Relaxed structures: AuZn5

The amount of Al in AuZn5 was varied, by putting it in place of one Zn atom (next to 3 Au and 9 Zn) in cells of 36, 18 and 6 atoms. In each cell the atoms and the lattice relaxed.

AuZn5 (P-62m), relaxed in PBEsol+D3(BJ) (GPAW):
{"group": "P-62m", "cell": {"a": 4.698, "c": 4.312}, "sites": [["Au", "1a", 0, 0, 0], ["Zn", "2c", "1/3", "2/3", 0], ["Zn", "3g", 0, 0.3439, 0.5]]}

AuZn5 (P-62m), relaxed in MS2 (VASP):
{"group": "P-62m", "cell": {"a": 4.756, "c": 4.355}, "sites": [["Au", "1a", 0, 0, 0], ["Zn", "2c", "1/3", "2/3", 0], ["Zn", "3g", 0, 0.342, 0.5]]}

AuZn5 (P-62m), relaxed in HSE06 (our DFT code):
{"group": "P-62m", "cell": {"a": 4.848, "c": 4.435}, "sites": [["Au", "1a", 0, 0, 0], ["Zn", "2c", "1/3", "2/3", 0], ["Zn", "3g", 0, 0.3383, 0.5]]}

AuZn5 (P-62m), relaxed in HISS (our DFT code):
{"group": "P-62m", "cell": {"a": 4.826, "c": 4.406}, "sites": [["Au", "1a", 0, 0, 0], ["Zn", "2c", "1/3", "2/3", 0], ["Zn", "3g", 0, 0.3393, 0.5]]}

Al substituting for Zn (next to 3 Au and 9 Zn) in AuZn5 (P-62m), 3.33% Al, relaxed in r2SCAN (our DFT code):
{"group": "P-6", "cell": {"a": 8.127, "c": 9.23}, "sites": [["Al", "1a", 0, 0, 0], ["Au", "3j", 0.3257, 0.3256, 0], ["Au", "3k", 0.0001, 0.6664, 0.5], ["Zn", "1b", 0, 0, 0.5], ["Zn", "1c", "1/3", "2/3", 0], ["Zn", "1d", "1/3", "2/3", 0.5], ["Zn", "1e", "2/3", "1/3", 0], ["Zn", "1f", "2/3", "1/3", 0.5], ["Zn", "3j", 0.3409, 0.0002, 0], ["Zn", "3k", 0.0003, 0.3337, 0.5], ["Zn", "6l", 0.2207, 0.4466, 0.2501], ["Zn", "6l", 0.2217, 0.1083, 0.2525], ["Zn", "6l", 0.5549, 0.1127, 0.2497]]}

Al substituting for Zn (next to 3 Au and 9 Zn) in AuZn5 (P-62m), 3.33% Al, relaxed in PBEsol (our DFT code):
{"group": "P-6", "cell": {"a": 8.093, "c": 9.173}, "sites": [["Al", "1a", 0, 0, 0], ["Au", "3j", 0.326, 0.3257, 0], ["Au", "3k", 0.0002, 0.6664, 0.5], ["Zn", "1b", 0, 0, 0.5], ["Zn", "1c", "1/3", "2/3", 0], ["Zn", "1d", "1/3", "2/3", 0.5], ["Zn", "1e", "2/3", "1/3", 0], ["Zn", "1f", "2/3", "1/3", 0.5], ["Zn", "3j", 0.341, 0.0002, 0], ["Zn", "3k", 0.0003, 0.3338, 0.5], ["Zn", "6l", 0.2207, 0.4464, 0.2499], ["Zn", "6l", 0.2219, 0.1085, 0.2528], ["Zn", "6l", 0.555, 0.1126, 0.2497]]}

Al substituting for Zn (next to 3 Au and 9 Zn) in AuZn5 (P-62m), 3.33% Al, relaxed in HSE06 (our DFT code):
{"group": "P-6", "cell": {"a": 8.223, "c": 9.348}, "sites": [["Al", "1a", 0, 0, 0], ["Au", "3j", 0.3251, 0.3248, 0], ["Au", "3k", 0.0001, 0.6665, 0.5], ["Zn", "1b", 0, 0, 0.5], ["Zn", "1c", "1/3", "2/3", 0], ["Zn", "1d", "1/3", "2/3", 0.5], ["Zn", "1e", "2/3", "1/3", 0], ["Zn", "1f", "2/3", "1/3", 0.5], ["Zn", "3j", 0.3409, 0.0001, 0], ["Zn", "3k", 0.0002, 0.3337, 0.5], ["Zn", "6l", 0.2215, 0.4456, 0.2501], ["Zn", "6l", 0.2224, 0.1099, 0.2521], ["Zn", "6l", 0.5557, 0.1119, 0.2498]]}

Al substituting for Zn (next to 3 Au and 9 Zn) in AuZn5 (P-62m), 3.33% Al, relaxed in HISS (our DFT code):
{"group": "P-6", "cell": {"a": 8.297, "c": 8.975}, "sites": [["Al", "1a", 0, 0, 0], ["Au", "3j", 0.3258, 0.3254, 0], ["Au", "3k", 0.0001, 0.6661, 0.5], ["Zn", "1b", 0, 0, 0.5], ["Zn", "1c", "1/3", "2/3", 0], ["Zn", "1d", "1/3", "2/3", 0.5], ["Zn", "1e", "2/3", "1/3", 0], ["Zn", "1f", "2/3", "1/3", 0.5], ["Zn", "3j", 0.3399, 0.0004, 0], ["Zn", "3k", 0.0004, 0.3337, 0.5], ["Zn", "6l", 0.2205, 0.4463, 0.25], ["Zn", "6l", 0.2208, 0.1068, 0.2522], ["Zn", "6l", 0.5549, 0.1128, 0.2497]]}

Al substituting for Zn (next to 3 Au and 9 Zn) in AuZn5 (P-62m), 6.67% Al, relaxed in r2SCAN (our DFT code):
{"group": "R3", "cell": {"a": 8.058, "c": 14.177}, "sites": [["Al", "3a", 0, 0, 0.6669], ["Au", "9b", 0.0001, 0.6741, 0.6665], ["Zn", "3a", 0, 0, 0.0031], ["Zn", "3a", 0, 0, 0.3297], ["Zn", "9b", 0.0003, 0.3405, 0.667], ["Zn", "9b", 0.1077, 0.2206, 0.498], ["Zn", "9b", 0.1084, 0.2213, 0.1662], ["Zn", "9b", 0.1089, 0.2211, 0.8356]]}

Al substituting for Zn (next to 3 Au and 9 Zn) in AuZn5 (P-62m), 6.67% Al, relaxed in PBEsol (our DFT code):
{"group": "R3", "cell": {"a": 8.036, "c": 14.038}, "sites": [["Al", "3a", 0, 0, 0.6671], ["Au", "9b", 0.0003, 0.6741, 0.6662], ["Zn", "3a", 0, 0, 0.0034], ["Zn", "3a", 0, 0, 0.3301], ["Zn", "9b", 0.0004, 0.3406, 0.667], ["Zn", "9b", 0.1079, 0.2209, 0.4976], ["Zn", "9b", 0.1088, 0.2216, 0.1664], ["Zn", "9b", 0.1092, 0.2212, 0.8359]]}

Al substituting for Zn (next to 3 Au and 9 Zn) in AuZn5 (P-62m), 6.67% Al, relaxed in HSE06 (our DFT code):
{"group": "R3", "cell": {"a": 8.158, "c": 14.318}, "sites": [["Al", "3a", 0, 0, 0.6668], ["Au", "9b", 0.0003, 0.6749, 0.6664], ["Zn", "3a", 0, 0, 0.0031], ["Zn", "3a", 0, 0, 0.3303], ["Zn", "9b", 0.0004, 0.3405, 0.667], ["Zn", "9b", 0.1086, 0.2211, 0.498], ["Zn", "9b", 0.1095, 0.2218, 0.1664], ["Zn", "9b", 0.1098, 0.2215, 0.8354]]}

Al substituting for Zn (next to 3 Au and 9 Zn) in AuZn5 (P-62m), 6.67% Al, relaxed in HISS (our DFT code):
{"group": "R3", "cell": {"a": 8.126, "c": 14.212}, "sites": [["Al", "3a", 0, 0, 0.6668], ["Au", "9b", 0.0003, 0.6743, 0.6663], ["Zn", "3a", 0, 0, 0.0031], ["Zn", "3a", 0, 0, 0.3302], ["Zn", "9b", 0.0004, 0.3401, 0.6671], ["Zn", "9b", 0.1082, 0.2209, 0.498], ["Zn", "9b", 0.1092, 0.2216, 0.1664], ["Zn", "9b", 0.1093, 0.2213, 0.8354]]}

Al substituting for Zn (next to 3 Au and 9 Zn) in AuZn5 (P-62m), 20% Al, relaxed in r2SCAN (our DFT code) (doubtful):
6
Lattice="0 0 -4.8248 2.3148 -4.0094 0 -4.6296 0 0" pbc="T T T"
Zn -0.752 -4.003 -2.412
Zn 1.527 -2.659 -2.412
Zn -0.775 -1.357 -2.412
Zn 0 -2.673 0
Al -2.315 -1.336 0
Au 0 0 0

Al substituting for Zn (next to 3 Au and 9 Zn) in AuZn5 (P-62m), 20% Al, relaxed in PBEsol (our DFT code):
6
Lattice="0 0 -4.7897 2.3084 -3.9983 0 -4.6168 0 0" pbc="T T T"
Zn -0.755 -3.989 -2.395
Zn 1.524 -2.658 -2.395
Zn -0.769 -1.35 -2.395
Zn 0 -2.666 0
Al -2.308 -1.333 0
Au 0 0 0

Al substituting for Zn (next to 3 Au and 9 Zn) in AuZn5 (P-62m), 20% Al, relaxed in PBEsol+D3(BJ) (GPAW):
6
Lattice="0 0 -4.66 2.2917 -3.9694 0 -4.5834 0 0" pbc="T T T"
Zn -0.745 -3.958 -2.33
Zn 1.509 -2.635 -2.33
Zn -0.764 -1.345 -2.33
Zn 0 -2.646 0
Al -2.292 -1.323 0
Au 0 0 0

Al substituting for Zn (next to 3 Au and 9 Zn) in AuZn5 (P-62m), 20% Al, relaxed in MS2 (VASP):
6
Lattice="0 0 -4.7728 2.3033 -3.9894 0 -4.6065 0 0" pbc="T T T"
Zn -0.754 -3.979 -2.386
Zn 1.52 -2.653 -2.386
Zn -0.765 -1.347 -2.386
Zn 0 -2.66 0
Al -2.303 -1.33 0
Au 0 0 0

Al substituting for Zn (next to 3 Au and 9 Zn) in AuZn5 (P-62m), 20% Al, relaxed in HSE06 (our DFT code):
6
Lattice="0 0 -4.8771 2.3376 -4.0489 0 -4.6752 0 0" pbc="T T T"
Zn -0.765 -4.043 -2.439
Zn 1.546 -2.69 -2.439
Zn -0.781 -1.365 -2.439
Zn 0 -2.699 0
Al -2.338 -1.35 0
Au 0 0 0

Al substituting for Zn (next to 3 Au and 9 Zn) in AuZn5 (P-62m), 20% Al, relaxed in HISS (our DFT code):
6
Lattice="0 0 -4.8378 2.3288 -4.0337 0 -4.6577 0 0" pbc="T T T"
Zn -0.76 -4.026 -2.419
Zn 1.538 -2.679 -2.419
Zn -0.778 -1.363 -2.419
Zn 0 -2.689 0
Al -2.329 -1.345 0
Au 0 0 0
